Relaxed structures from a DFT study of interstitial H near the interface of SiO2 on the polar faces of 4H-SiC

They can include metastable forms and reference structures, such as a clean host or a free molecule. Learned potentials proposed many of the starting structures, and made any amorphous part.

A periodic cell (C182H17O126Si240, net moment 1 μB), relaxed in HSE06:
565
Lattice="10.6704 11.089 0 -11.524 11.089 0 -0.8096 0.6209 25.9901" pbc="T T T"
C 4.056 4.634 0.512
C 3.629 15.726 0.513
C -7.931 7.627 0.637
C 3.165 7.625 0.639
C 0.968 5.301 0.734
C -4.944 6.865 0.713
C 6.152 6.864 0.714
C -2.825 9.034 0.714
C 8.272 9.031 0.716
C -3.563 12.138 0.744
C 7.536 12.136 0.745
C -6.592 12.723 0.662
C 4.505 12.726 0.662
C 0.541 16.391 0.734
C 1.885 2.382 0.775
C -1.083 3.053 0.805
C -1.914 6.07 0.814
C 0.182 8.292 0.816
C -5.793 9.819 0.792
C 5.302 9.819 0.794
C -8.782 10.562 0.774
C 2.317 10.563 0.772
C -0.674 11.205 0.78
C 10.422 11.203 0.782
C 1.459 13.472 0.773
C -1.512 14.143 0.803
C -4.494 14.981 0.791
C 6.604 14.981 0.788
C -2.342 17.158 0.817
C -0.246 19.38 0.817
Si 2.75 5.852 1.181
Si -7.899 13.988 1.246
Si 3.198 13.99 1.244
Si 2.322 16.944 1.18
Si -6.223 8.089 1.341
Si 4.873 8.088 1.343
Si -4.065 10.329 1.282
Si 7.032 10.327 1.283
Si -5.791 16.219 1.303
Si 5.307 16.221 1.301
Si 0.606 3.581 1.399
Si -2.361 4.322 1.399
Si -0.227 6.587 1.446
Si -3.245 7.324 1.357
Si 1.893 8.821 1.355
Si -1.117 9.503 1.388
Si -7.065 11.044 1.373
Si 4.032 11.046 1.373
Si -10.067 11.752 1.394
Si 1.031 11.753 1.393
Si -4.93 13.266 1.363
Si 6.169 13.267 1.361
Si 0.178 14.67 1.397
Si -2.79 15.411 1.402
Si -0.655 17.675 1.447
Si -3.673 18.411 1.36
Si 1.466 19.91 1.355
Si -1.545 20.59 1.39
Si -1.893 12.456 1.51
Si 9.205 12.455 1.512
C 2.75 5.844 3.132
C 2.322 16.935 3.129
C -3.222 7.322 3.238
C -6.221 8.075 3.222
C 4.876 8.074 3.225
C 1.905 8.807 3.24
C -4.064 10.315 3.198
C 7.033 10.314 3.2
C -7.063 11.038 3.25
C 4.034 11.038 3.25
C -4.931 13.242 3.246
C 6.167 13.242 3.244
C -7.904 13.989 3.171
C 3.192 13.99 3.169
C -5.799 16.202 3.203
C 5.299 16.203 3.199
C -3.651 18.409 3.241
C 1.477 19.896 3.24
C 0.619 3.61 3.274
C -2.362 4.36 3.269
C -0.222 6.574 3.297
C -1.098 9.524 3.267
C -10.056 11.758 3.271
C 1.041 11.759 3.27
C -1.923 12.479 3.343
C 9.175 12.478 3.343
C 0.191 14.7 3.272
C -2.79 15.448 3.272
C -0.65 17.662 3.298
C -1.526 20.611 3.269
Si 2.341 4.127 3.828
Si 4.446 6.343 3.829
Si -4.507 8.574 3.838
Si 6.59 8.573 3.842
Si -6.216 14.478 3.85
Si 4.882 14.479 3.845
Si 1.912 15.218 3.824
Si 4.019 17.433 3.825
Si 0.21 1.897 3.928
Si -0.652 4.847 3.896
Si -3.661 5.598 3.856
Si 1.497 7.074 3.856
Si -1.516 7.807 3.892
Si -7.492 9.309 3.87
Si 3.606 9.309 3.872
Si 0.618 10.028 3.887
Si -2.372 10.752 3.905
Si 8.724 10.752 3.906
Si -5.354 11.52 3.867
Si 5.743 11.52 3.866
Si -8.34 12.269 3.862
Si 2.757 12.271 3.862
Si -0.217 12.986 3.928
Si -3.227 13.724 3.897
Si 7.872 13.725 3.893
Si -1.081 15.935 3.898
Si -4.089 16.685 3.86
Si 1.068 18.163 3.856
Si -1.945 18.894 3.895
Si 0.19 21.116 3.887
C 2.344 4.127 5.737
C -3.656 5.599 5.744
C 4.453 6.345 5.731
C 1.495 7.076 5.749
C -4.508 8.569 5.735
C 6.588 8.567 5.74
C -6.212 14.471 5.748
C 4.885 14.474 5.741
C 1.914 15.22 5.731
C -4.083 16.687 5.75
C 4.025 17.436 5.726
C 1.064 18.165 5.749
C 0.2 1.898 5.798
C -0.653 4.853 5.772
C -1.512 7.81 5.771
C -7.492 9.306 5.761
C 3.608 9.307 5.764
C 0.623 10.031 5.779
C -2.373 10.756 5.784
C 8.722 10.756 5.783
C -5.355 11.507 5.757
C 5.743 11.509 5.756
C -8.341 12.263 5.762
C 2.757 12.266 5.761
C -0.225 12.988 5.8
C -3.227 13.722 5.775
C 7.872 13.724 5.769
C -1.082 15.94 5.774
C -1.942 18.898 5.775
C 0.192 21.12 5.778
Si 0.641 3.63 6.38
Si -2.368 4.364 6.369
Si 2.764 5.846 6.385
Si -0.215 6.582 6.37
Si -3.233 7.331 6.359
Si -6.213 8.07 6.369
Si 4.884 8.068 6.375
Si 1.909 8.799 6.393
Si -1.085 9.533 6.402
Si -4.082 10.279 6.397
Si 7.013 10.279 6.398
Si -7.061 11.028 6.391
Si 4.037 11.03 6.392
Si -10.043 11.758 6.405
Si 1.057 11.759 6.406
Si -1.944 12.486 6.388
Si 9.151 12.486 6.385
Si -4.938 13.228 6.38
Si 6.161 13.231 6.371
Si -7.911 13.982 6.388
Si 3.184 13.988 6.38
Si 0.214 14.72 6.382
Si -2.797 15.452 6.376
Si -5.795 16.202 6.363
Si 5.302 16.205 6.356
Si 2.334 16.937 6.38
Si -0.644 17.669 6.373
Si -3.662 18.418 6.367
Si 1.479 19.889 6.39
Si -1.516 20.622 6.402
C -2.363 4.362 8.244
C -5.37 5.119 8.235
C -0.209 6.587 8.243
C -3.234 7.338 8.232
C 6.161 13.224 8.247
C -5.796 16.203 8.244
C -0.64 17.674 8.247
C -3.665 18.424 8.242
C 0.646 3.628 8.254
C 2.761 5.843 8.282
C -6.21 8.069 8.261
C 4.886 8.066 8.269
C -9.191 8.801 8.278
C 1.911 8.799 8.282
C -1.081 9.538 8.285
C -4.081 10.282 8.286
C 7.013 10.283 8.288
C -7.062 11.023 8.285
C 4.036 11.029 8.288
C -10.045 11.761 8.292
C 1.056 11.762 8.294
C -1.944 12.482 8.258
C 9.15 12.481 8.255
C -4.941 13.216 8.26
C -7.909 13.973 8.283
C 3.184 13.987 8.272
C 0.219 14.721 8.258
C -2.792 15.449 8.252
C 2.331 16.938 8.276
C -1.515 20.626 8.284
Si -1.056 3.107 8.844
Si -1.932 6.12 8.816
Si -1.481 14.197 8.849
Si -4.531 14.947 8.836
Si 6.568 14.956 8.824
Si -2.362 17.207 8.827
Si 1.051 5.346 8.904
Si -4.931 6.838 8.882
Si -7.908 7.572 8.912
Si 3.19 7.567 8.923
Si 0.204 8.303 8.906
Si -2.796 9.049 8.902
Si -5.786 9.787 8.919
Si 5.308 9.785 8.923
Si -8.764 10.525 8.914
Si 2.334 10.523 8.918
Si -11.762 11.268 8.907
Si -0.66 11.269 8.909
Si -3.646 12.009 8.916
Si 7.447 12.011 8.912
Si -6.639 12.741 8.938
Si 4.461 12.762 8.915
Si -9.613 13.491 8.922
Si 1.486 13.495 8.921
Si -7.487 15.694 8.914
Si 3.608 15.708 8.908
Si 0.626 16.439 8.91
Si -5.363 17.922 8.897
Si -0.229 19.392 8.901
Si -3.229 20.137 8.906
C -1.045 3.091 10.702
C -1.933 6.126 10.661
C -1.467 14.183 10.708
C -4.538 14.934 10.684
C 6.562 14.952 10.671
C -2.364 17.211 10.674
C 1.045 5.336 10.805
C -4.928 6.839 10.775
C -7.903 7.576 10.815
C 3.193 7.557 10.832
C 0.206 8.296 10.797
C -2.794 9.048 10.793
C -5.783 9.786 10.821
C 5.304 9.789 10.828
C -8.768 10.526 10.8
C 2.337 10.523 10.81
C -11.767 11.274 10.797
C -0.66 11.276 10.799
C -3.638 12.011 10.823
C 7.448 12.015 10.821
C 4.463 12.784 10.821
C -9.615 13.496 10.826
C 1.486 13.502 10.826
C -7.479 15.686 10.813
C 3.612 15.717 10.812
C 0.625 16.435 10.817
C -5.366 17.92 10.798
C -0.234 19.385 10.789
C -3.233 20.135 10.799
C -6.639 12.735 10.864
Si -2.36 4.361 11.079
Si -2.79 15.442 11.091
Si -1.512 1.426 11.449
Si -5.323 5.104 11.377
Si 2.76 5.815 11.436
Si -0.258 6.558 11.386
Si -3.211 7.303 11.379
Si -9.201 8.803 11.414
Si 1.912 8.792 11.442
Si -1.074 9.544 11.396
Si -4.071 10.28 11.436
Si 7.015 10.282 11.44
Si 4.038 11.056 11.416
Si -10.053 11.763 11.405
Si 1.053 11.765 11.408
Si -4.913 13.248 11.448
Si 6.186 13.274 11.432
Si -5.753 16.173 11.391
Si 2.336 16.945 11.447
Si -0.687 17.651 11.396
Si -3.647 18.388 11.393
Si -1.514 20.631 11.394
Si 0.602 3.617 11.45
Si -6.194 8.065 11.457
Si 4.89 8.064 11.484
Si -7.072 10.996 11.477
Si -1.93 12.515 11.454
Si -7.92 13.982 11.495
Si 3.177 14.014 11.483
Si 0.179 14.712 11.455
C -2.355 4.342 12.8
C -2.783 15.422 12.814
C -5.276 5.098 13.255
C 2.767 5.785 13.315
C -0.309 6.505 13.281
C -3.194 7.271 13.271
C 1.838 8.741 13.325
C -9.221 8.8 13.287
C -1.072 9.556 13.263
C -4.07 10.274 13.323
C 7.01 10.284 13.33
C 4.089 11.236 13.275
C -10.051 11.76 13.261
C 1.062 11.764 13.265
C -5.7 16.13 13.27
C 2.354 16.968 13.349
C -0.715 17.619 13.295
C -3.63 18.354 13.287
C -1.512 20.642 13.262
C -1.521 1.447 13.425
C 0.553 3.608 13.402
C 4.933 8.001 13.434
C -6.176 8.06 13.397
C -7.073 10.971 13.4
C -1.931 12.537 13.433
C -4.892 13.246 13.377
C 6.219 13.311 13.367
C 3.151 14.063 13.449
C 0.14 14.714 13.408
C -7.935 13.983 13.455
H 3.88 10.242 13.667
Si -0.909 4.782 13.832
Si -3.454 5.441 13.777
Si -1.499 7.809 13.835
Si -1.33 15.878 13.841
Si -3.888 16.514 13.792
Si -1.934 18.898 13.845
Si -2.733 2.894 13.86
Si 4.538 6.223 13.926
Si -6.543 6.308 13.91
Si 1.391 6.977 13.895
Si -10.484 10.042 13.879
Si 0.628 10.038 13.893
Si -2.361 10.769 13.926
Si 8.724 10.769 13.927
Si 5.784 11.588 13.944
Si 2.732 12.307 13.941
Si -3.163 13.962 13.871
Si 4.927 14.529 13.949
Si 0.99 18.17 13.889
Si 0.217 1.86 13.988
Si 2.243 4.149 14.022
Si -4.429 8.523 13.952
Si 6.658 8.524 13.971
Si -7.541 9.213 14.027
Si -5.348 11.505 13.964
Si -8.363 12.219 13.957
Si -0.192 12.957 13.998
Si -6.168 14.468 13.958
Si 1.815 15.313 14.031
Si 3.359 8.46 14.333
C -2.377 4.409 15.119
C -2.802 15.487 15.13
H 1.229 7.021 15.35
H 0.832 18.241 15.336
O -6.309 6.168 15.539
O -1.552 7.933 15.465
O -10.432 10.206 15.524
O 0.681 10.204 15.533
O -1.988 19.029 15.475
O 0.421 1.646 15.648
O 2.003 4.439 15.644
O 4.782 6.089 15.558
O -4.099 8.553 15.582
O 6.988 8.555 15.598
O -7.77 8.936 15.644
O -2.356 10.502 15.556
O 8.73 10.506 15.557
O -5.453 11.515 15.582
O 5.617 11.539 15.555
O -8.576 12.105 15.587
O 2.55 12.109 15.566
O -6.007 14.663 15.591
O 5.089 14.73 15.58
O 1.558 15.587 15.649
O 0.028 12.735 15.659
O 3.262 8.921 15.889
Si -2.603 8.991 16.116
Si -3.039 20.087 16.126
H -2.394 4.447 16.204
Si -10 11.624 16.214
Si 1.137 11.617 16.212
H -2.819 15.526 16.215
Si -6.348 15.935 16.528
Si 4.754 16.013 16.508
H -0.717 1.749 17.087
Si 2.383 5.042 17.105
Si -8.02 8.245 17.104
Si -5.302 11.825 17.146
Si 5.754 11.801 17.13
H -1.117 12.84 17.085
Si 1.968 16.229 17.086
O 2.01 17.843 17.083
O 2.39 6.658 17.174
Si 2.998 8.148 17.314
O -4.067 12.845 17.329
O 7.002 12.802 17.336
O -7.655 15.584 17.411
O 3.447 15.663 17.39
O -4.834 5.291 17.643
O -2.338 8.929 17.683
O -6.634 12.546 17.74
O 4.437 12.528 17.744
O -5.271 16.319 17.662
O -2.782 20.03 17.694
O -6.563 8.179 17.787
O 5.977 10.343 17.817
O 1.282 11.443 17.809
O -9.877 11.488 17.815
O -1.097 1.53 17.947
O -5.039 10.397 17.875
O -1.497 12.629 17.947
O 4.457 8.095 17.985
O -9.013 9.097 18.056
O 1.972 8.986 18.23
O 1.484 4.465 18.317
O 1.077 15.683 18.321
Si -2.91 13.233 18.386
Si 8.158 13.219 18.382
O -2.415 3.755 18.488
O -2.809 14.856 18.511
Si -5.521 9.052 18.641
O -2.147 6.462 18.703
Si 5.55 9.045 18.69
O -2.589 17.56 18.707
Si -2.701 7.972 18.928
Si -9.616 10.316 18.934
Si -3.138 19.069 18.937
O -4.311 8.058 19.036
Si 1.456 10.319 18.99
Si 4.116 13.305 19.132
O -4.746 19.158 19.06
Si -5.222 5.036 19.236
Si -6.962 13.273 19.153
O -8.523 13.639 19.323
O 2.557 13.701 19.267
Si -5.655 16.095 19.26
O -6.043 14.544 19.442
O 5.053 14.571 19.38
Si -2.408 5.049 19.466
Si -2.835 16.152 19.483
Si 1.455 14.807 19.644
Si 1.877 3.644 19.669
H -6.271 5.928 19.722
O 0.035 10.12 19.711
H -6.705 16.991 19.731
O -0.353 21.107 19.658
O -3.339 12.538 19.783
O 7.738 12.537 19.788
O -6.237 9.512 20
O 4.907 9.596 20.049
O -3.878 5.216 20.121
O -4.308 16.301 20.134
O 0.531 2.941 20.226
O -8.577 10.647 20.154
O 2.518 10.664 20.183
O 0.102 14.1 20.183
O -2.035 8.585 20.25
O -6.527 12.205 20.272
O 4.524 12.275 20.297
O -2.466 19.673 20.26
O -1.304 4.814 20.614
O -1.743 15.936 20.646
Si -7.03 10.734 20.67
Si 4.06 10.792 20.7
Si -1.031 9.696 20.843
Si -1.429 20.774 20.815
O 2.414 4.635 20.866
O 2.006 15.752 20.87
Si -0.52 3.571 21.297
O 9.244 10.968 21.309
Si 8.24 12.241 21.286
Si -2.865 12.255 21.293
Si -0.94 14.684 21.289
O -1.905 10.951 21.361
O -1.975 13.541 21.735
O -1.573 2.45 21.751
O 1.055 6.688 21.762
O 0.625 17.787 21.763
O -0.245 9.003 22.079
O -0.664 20.103 22.074
Si 1.647 5.232 22.17
O -6.576 10.664 22.224
O 6.919 12.014 22.215
O -4.196 12.055 22.211
Si 1.228 16.336 22.173
O 4.494 10.717 22.256
O 0.401 4.212 22.488
O -0.01 15.304 22.483
Si 0.198 7.624 22.766
Si -0.229 18.724 22.767
Si -5.482 11.527 23.068
Si 5.624 11.541 23.088
O -1.122 6.78 23.221
O -1.549 17.881 23.226
O 2.534 5.478 23.502
O 2.106 16.591 23.508
O -6.319 12.645 23.847
O 4.819 12.683 23.866
O 1.15 7.907 24.049
O 0.722 19.012 24.05
O -2.267 4.461 24.131
O -2.694 15.554 24.129
O -7.395 14.789 24.247
O 3.678 14.794 24.243
O -1.332 2.036 24.344
O -6.027 5.999 24.326
O -7.164 8.192 24.287
O 3.931 8.189 24.288
O -4.423 8.251 24.305
O -4.926 10.658 24.298
O 6.161 10.655 24.313
O -1.774 13.124 24.34
O -6.454 17.088 24.324
O -4.852 19.34 24.305
O -8.718 10.123 24.353
O 2.368 10.112 24.351
O -2.383 10.378 24.364
O -11.101 11.246 24.356
O -0.001 11.262 24.353
O -8.908 12.681 24.39
O 2.211 12.665 24.382
O -2.818 21.472 24.36
Si -1.505 5.874 24.494
Si -1.933 16.968 24.494
Si -7.847 16.261 24.614
Si 3.247 16.27 24.617
Si -5.782 7.52 24.837
Si 5.313 7.518 24.838
Si -8.659 8.569 24.779
Si 2.435 8.561 24.78
Si -7.451 13.293 24.769
Si 3.655 13.3 24.77
Si -3.782 9.678 24.85
Si 7.312 9.677 24.854
Si -9.602 11.327 24.923
Si 1.498 11.325 24.921
Si -1.466 11.634 24.909
Si 9.631 11.631 24.911
Si -2.295 3.122 25.073
Si -2.731 14.215 25.071
O -0.099 5.664 25.314
O -0.527 16.757 25.313
O -2.539 6.767 25.373
O -4.083 13.239 25.359
O 7.03 13.229 25.361
O -2.97 17.856 25.375
H 0.993 3.012 25.672
H -0.648 8.869 25.712
H 4.462 10.449 25.692
H -6.633 10.453 25.69
H 0.566 14.101 25.669
H -5.274 15.588 25.687
H 5.825 15.588 25.684
H -1.076 19.956 25.713
